Relaxed crystal structures

U2Tc3Si5 (P4/mnc), relaxed in r2SCAN:
{"group": "P4/mnc", "cell": {"a": 10.987, "c": 5.453}, "sites": [["U", "8h", 0.0742, 0.2357, 0], ["Tc", "4d", 0, 0.5, 0.25], ["Tc", "8h", 0.3561, 0.6236, 0], ["Si", "4e", 0, 0, 0.2459], ["Si", "8g", 0.1725, 0.6725, 0.25], ["Si", "8h", 0.1848, 0.4762, 0]]}

W7Tc2Si (P4/mmm), relaxed in r2SCAN:
{"group": "P4/mmm", "cell": {"a": 3.133, "c": 15.448}, "sites": [["Si", "1a", 0, 0, 0], ["Tc", "2h", 0.5, 0.5, 0.0917], ["W", "2g", 0, 0, 0.1903], ["W", "2h", 0.5, 0.5, 0.2936], ["W", "2g", 0, 0, 0.3965], ["W", "1d", 0.5, 0.5, 0.5]]}

TcBe4Si (F-43m), relaxed in r2SCAN:
{"group": "F-43m", "cell": {"a": 6.046}, "sites": [["Tc", "4a", 0, 0, 0], ["Si", "4c", 0.25, 0.25, 0.25], ["Be", "16e", 0.6267, 0.6267, 0.6267]]}

W8TcSi (P4mm), relaxed in r2SCAN:
{"group": "P4mm", "cell": {"a": 3.153, "c": 15.444}, "sites": [["Si", "1a", 0, 0, 0], ["Tc", "1b", 0.5, 0.5, 0.0939], ["W", "1a", 0, 0, 0.1906], ["W", "1b", 0.5, 0.5, 0.2943], ["W", "1a", 0, 0, 0.3963], ["W", "1b", 0.5, 0.5, 0.5001], ["W", "1a", 0, 0, 0.603], ["W", "1b", 0.5, 0.5, 0.7052], ["W", "1a", 0, 0, 0.8087], ["W", "1b", 0.5, 0.5, 0.9078]]}

W7TcSi2 (P4/mmm), relaxed in r2SCAN:
{"group": "P4/mmm", "cell": {"a": 3.165, "c": 29.937}, "sites": [["W", "1a", 0, 0, 0], ["Si", "2h", 0.5, 0.5, 0.0432], ["Si", "2g", 0, 0, 0.0889], ["Tc", "2h", 0.5, 0.5, 0.1274], ["W", "2g", 0, 0, 0.1847], ["W", "2h", 0.5, 0.5, 0.235], ["W", "2g", 0, 0, 0.2883], ["W", "2h", 0.5, 0.5, 0.341], ["W", "2g", 0, 0, 0.3941], ["W", "2h", 0.5, 0.5, 0.447], ["W", "1b", 0, 0, 0.5]]}

W8TcSi (P4/nmm), relaxed in r2SCAN:
{"group": "P4/nmm", "origin": 2, "cell": {"a": 3.16, "c": 30.795}, "sites": [["Si", "2c", 0.25, 0.25, 0.0227], ["Tc", "2c", 0.25, 0.25, 0.9401], ["W", "2c", 0.25, 0.25, 0.1158], ["W", "2c", 0.25, 0.25, 0.8352], ["W", "2c", 0.25, 0.25, 0.2165], ["W", "2c", 0.25, 0.25, 0.7319], ["W", "2c", 0.25, 0.25, 0.3194], ["W", "2c", 0.25, 0.25, 0.6287], ["W", "2c", 0.25, 0.25, 0.4226], ["W", "2c", 0.25, 0.25, 0.5256]]}

W7TcSi2 (Pmma), relaxed in r2SCAN:
{"group": "Pmma", "cell": {"a": 4.472, "b": 4.473, "c": 14.989}, "sites": [["Si", "2f", 0.25, 0.5, 0.0462], ["Si", "2e", 0.25, 0, 0.9533], ["Tc", "2e", 0.25, 0, 0.124], ["W", "2f", 0.25, 0.5, 0.8698], ["W", "2f", 0.25, 0.5, 0.2375], ["W", "2e", 0.25, 0, 0.7617], ["W", "2e", 0.25, 0, 0.3405], ["W", "2f", 0.25, 0.5, 0.6575], ["W", "2f", 0.25, 0.5, 0.4459], ["W", "2e", 0.25, 0, 0.5529]]}

W8TcSi (Pmma), relaxed in r2SCAN:
{"group": "Pmma", "cell": {"a": 4.47, "b": 4.47, "c": 30.799}, "sites": [["Si", "2f", 0.25, 0.5, 0.0226], ["Si", "2e", 0.25, 0, 0.9774], ["Tc", "2e", 0.25, 0, 0.0596], ["W", "2f", 0.25, 0.5, 0.9365], ["Tc", "2f", 0.25, 0.5, 0.1177], ["W", "2e", 0.25, 0, 0.8852], ["W", "2e", 0.25, 0, 0.1646], ["W", "2f", 0.25, 0.5, 0.8343], ["W", "2f", 0.25, 0.5, 0.217], ["W", "2e", 0.25, 0, 0.7838], ["W", "2e", 0.25, 0, 0.268], ["W", "2f", 0.25, 0.5, 0.7316], ["W", "2f", 0.25, 0.5, 0.3197], ["W", "2e", 0.25, 0, 0.6805], ["W", "2e", 0.25, 0, 0.3712], ["W", "2f", 0.25, 0.5, 0.6287], ["W", "2f", 0.25, 0.5, 0.4227], ["W", "2e", 0.25, 0, 0.5773], ["W", "2e", 0.25, 0, 0.4742], ["W", "2f", 0.25, 0.5, 0.5257]]}

W15Tc (Pm-3m), relaxed in r2SCAN:
{"group": "Pm-3m", "cell": {"a": 6.324}, "sites": [["Tc", "1a", 0, 0, 0], ["W", "1b", 0.5, 0.5, 0.5], ["W", "3c", 0, 0.5, 0.5], ["W", "3d", 0.5, 0, 0], ["W", "8g", 0.2498, 0.2498, 0.2498]]}

W28Tc4Si7 (P4mm), relaxed in r2SCAN:
{"group": "P4mm", "cell": {"a": 4.459, "c": 29.951}, "sites": [["Tc", "2c", 0.5, 0, 0], ["Si", "1b", 0.5, 0.5, 0.0419], ["Si", "2c", 0.5, 0, 0.0852], ["Tc", "1a", 0, 0, 0.1324], ["Tc", "1b", 0.5, 0.5, 0.128], ["W", "2c", 0.5, 0, 0.1824], ["W", "1a", 0, 0, 0.2354], ["W", "1b", 0.5, 0.5, 0.2346], ["W", "2c", 0.5, 0, 0.2876], ["W", "1a", 0, 0, 0.3413], ["W", "1b", 0.5, 0.5, 0.3409], ["W", "2c", 0.5, 0, 0.3938], ["W", "1a", 0, 0, 0.4475], ["W", "1b", 0.5, 0.5, 0.4473], ["W", "2c", 0.5, 0, 0.5002], ["W", "1a", 0, 0, 0.5535], ["W", "1b", 0.5, 0.5, 0.5534], ["W", "2c", 0.5, 0, 0.6066], ["W", "1a", 0, 0, 0.6597], ["W", "1b", 0.5, 0.5, 0.6596], ["W", "2c", 0.5, 0, 0.713], ["W", "1a", 0, 0, 0.7656], ["W", "1b", 0.5, 0.5, 0.7655], ["W", "2c", 0.5, 0, 0.8185], ["W", "1a", 0, 0, 0.8725], ["W", "1b", 0.5, 0.5, 0.8719], ["Si", "2c", 0.5, 0, 0.9157], ["Si", "1a", 0, 0, 0.9652], ["Si", "1b", 0.5, 0.5, 0.9597]]}

W42Tc6Si11 (Pmm2), relaxed in r2SCAN:
{"group": "Pmm2", "cell": {"a": 3.157, "b": 6.313, "c": 44.903}, "sites": [["Tc", "2h", 0.5, 0.2617, 0], ["Si", "1b", 0, 0.5, 0.0301], ["Si", "2h", 0.5, 0.2086, 0.055], ["Tc", "1a", 0, 0, 0.0884], ["Tc", "1b", 0, 0.5, 0.0863], ["Si", "2h", 0.5, 0.2564, 0.1145], ["Si", "1a", 0, 0, 0.1454], ["Si", "1b", 0, 0.5, 0.1456], ["W", "2h", 0.5, 0.2505, 0.173], ["W", "1a", 0, 0, 0.2097], ["W", "1b", 0, 0.5, 0.2098], ["W", "2h", 0.5, 0.2499, 0.2446], ["W", "1a", 0, 0, 0.2797], ["W", "1b", 0, 0.5, 0.2797], ["W", "2h", 0.5, 0.25, 0.3153], ["W", "1a", 0, 0, 0.3505], ["W", "1b", 0, 0.5, 0.3505], ["W", "2h", 0.5, 0.25, 0.3861], ["W", "1a", 0, 0, 0.4213], ["W", "1b", 0, 0.5, 0.4213], ["W", "2h", 0.5, 0.25, 0.4569], ["W", "1a", 0, 0, 0.492], ["W", "1b", 0, 0.5, 0.492], ["W", "2h", 0.5, 0.25, 0.5276], ["W", "1a", 0, 0, 0.5628], ["W", "1b", 0, 0.5, 0.5628], ["W", "2h", 0.5, 0.25, 0.5983], ["W", "1a", 0, 0, 0.6336], ["W", "1b", 0, 0.5, 0.6336], ["W", "2h", 0.5, 0.25, 0.6691], ["W", "1a", 0, 0, 0.7044], ["W", "1b", 0, 0.5, 0.7044], ["W", "2h", 0.5, 0.25, 0.74], ["W", "1a", 0, 0, 0.7752], ["W", "1b", 0, 0.5, 0.7752], ["W", "2h", 0.5, 0.25, 0.8106], ["W", "1a", 0, 0, 0.8461], ["W", "1b", 0, 0.5, 0.846], ["W", "2h", 0.5, 0.2501, 0.88], ["Tc", "1a", 0, 0, 0.9178], ["Tc", "1b", 0, 0.5, 0.9173], ["Si", "2h", 0.5, 0.2463, 0.9438], ["Si", "1a", 0, 0, 0.9775], ["Si", "1b", 0, 0.5, 0.9737]]}

W42Tc6Si11 (Pm), relaxed in r2SCAN:
{"group": "Pm", "cell": {"a": 6.319, "b": 3.159, "c": 44.89, "beta": 90.04}, "sites": [["Tc", "1b", 0.258, 0.5, 0], ["Tc", "1b", 0.7397, 0.5, 0.0019], ["Si", "1a", 0.4712, 0, 0.032], ["Si", "1b", 0.0976, 0.5, 0.0482], ["Si", "1b", 0.727, 0.5, 0.0587], ["Tc", "1a", -0.0071, 0, 0.0885], ["Tc", "1a", 0.5055, 0, 0.0888], ["Si", "1b", 0.2475, 0.5, 0.114], ["Si", "1b", 0.7412, 0.5, 0.1162], ["Si", "1a", -0.0022, 0, 0.1461], ["Si", "1a", 0.4938, 0, 0.1463], ["W", "1b", 0.2455, 0.5, 0.1739], ["W", "1b", 0.7466, 0.5, 0.1741], ["W", "1a", -0.0033, 0, 0.2106], ["W", "1a", 0.4966, 0, 0.2106], ["W", "1b", 0.2466, 0.5, 0.2455], ["W", "1b", 0.7466, 0.5, 0.2455], ["W", "1a", -0.0031, 0, 0.2805], ["W", "1a", 0.4969, 0, 0.2805], ["W", "1b", 0.2471, 0.5, 0.3161], ["W", "1b", 0.747, 0.5, 0.3161], ["W", "1a", -0.0027, 0, 0.3513], ["W", "1a", 0.4973, 0, 0.3513], ["W", "1b", 0.2474, 0.5, 0.387], ["W", "1b", 0.7474, 0.5, 0.387], ["W", "1a", -0.0024, 0, 0.4221], ["W", "1a", 0.4976, 0, 0.4221], ["W", "1b", 0.2478, 0.5, 0.4577], ["W", "1b", 0.7478, 0.5, 0.4577], ["W", "1a", -0.002, 0, 0.4929], ["W", "1a", 0.498, 0, 0.4929], ["W", "1b", 0.2482, 0.5, 0.5284], ["W", "1b", 0.7482, 0.5, 0.5284], ["W", "1a", -0.0016, 0, 0.5636], ["W", "1a", 0.4984, 0, 0.5636], ["W", "1b", 0.2485, 0.5, 0.5991], ["W", "1b", 0.7486, 0.5, 0.5991], ["W", "1a", -0.0013, 0, 0.6344], ["W", "1a", 0.4987, 0, 0.6344], ["W", "1b", 0.2489, 0.5, 0.6699], ["W", "1b", 0.7489, 0.5, 0.6699], ["W", "1a", -0.0009, 0, 0.7052], ["W", "1a", 0.4991, 0, 0.7052], ["W", "1b", 0.2493, 0.5, 0.7407], ["W", "1b", 0.7493, 0.5, 0.7407], ["W", "1a", -0.0005, 0, 0.776], ["W", "1a", 0.4994, 0, 0.776], ["W", "1b", 0.2496, 0.5, 0.8114], ["W", "1b", 0.7496, 0.5, 0.8114], ["W", "1a", -0.0001, 0, 0.8468], ["W", "1a", 0.4997, 0, 0.8468], ["W", "1b", 0.25, 0.5, 0.8807], ["W", "1b", 0.7499, 0.5, 0.8806], ["Tc", "1a", -0.0015, 0, 0.9187], ["Tc", "1a", 0.502, 0, 0.9182], ["Si", "1b", 0.2481, 0.5, 0.9441], ["Si", "1b", 0.7524, 0.5, 0.9446], ["Si", "1a", -0.0055, 0, 0.9773], ["Si", "1a", 0.5049, 0, 0.9748]]}
